Relaxed structures: Fm-3m YSe(100) on Fm-3m LaS(100)

1 cell of YSe(100) on 1 of LaS(100), with [01-1] along [011]; the film is strained by +2.2% and +2.2% in the plane and −0.4% along its normal. The learned potential PET-MAD placed the film on the substrate, for up to three pairs of terminations. DFT then relaxed up to 6 Å on each side of the interface, with the rest of the substrate held and the rest of the film rigid, and the same atoms of each slab alone.

The interface (4 La, 4 S, 5 Se and 5 Y atoms), relaxed in r2SCAN+rVV10:
18
Lattice="4.1477 0 0 0 4.1477 0 0 0 38.4" pbc="T T F"
S 4.146 0.006 7.51
La 2.072 2.08 7.757
La 0 0.004 10.555
S 2.072 2.078 10.563
S 0.002 0.004 13.464
La 2.076 2.078 13.47
La 0.004 0.004 16.352
S 2.078 2.078 16.446
Y 2.08 2.08 19.197
Se 0.007 0.007 19.353
Se 2.083 2.084 22.127
Y 0.009 0.01 22.181
Se 0.011 0.012 25.012
Y 2.084 2.086 25.012
Se 2.083 2.081 27.8
Y 0.011 0.006 27.923
Y 2.083 2.082 30.509
Se 0.01 0.009 30.874

The strained slab of Fm-3m YSe(100) alone (5 Se and 5 Y atoms), relaxed in r2SCAN+rVV10:
10
Lattice="4.1477 0 0 0 4.1477 0 0 0 25.6" pbc="T T F"
Se 0.016 0.019 6.912
Y 2.09 2.093 7.302
Y 0.018 0.019 9.878
Se 2.091 2.093 10.01
Se 0.02 0.023 12.804
Y 2.093 2.097 12.804
Se 2.092 2.093 15.591
Y 0.02 0.017 15.715
Y 2.092 2.093 18.301
Se 0.019 0.02 18.666
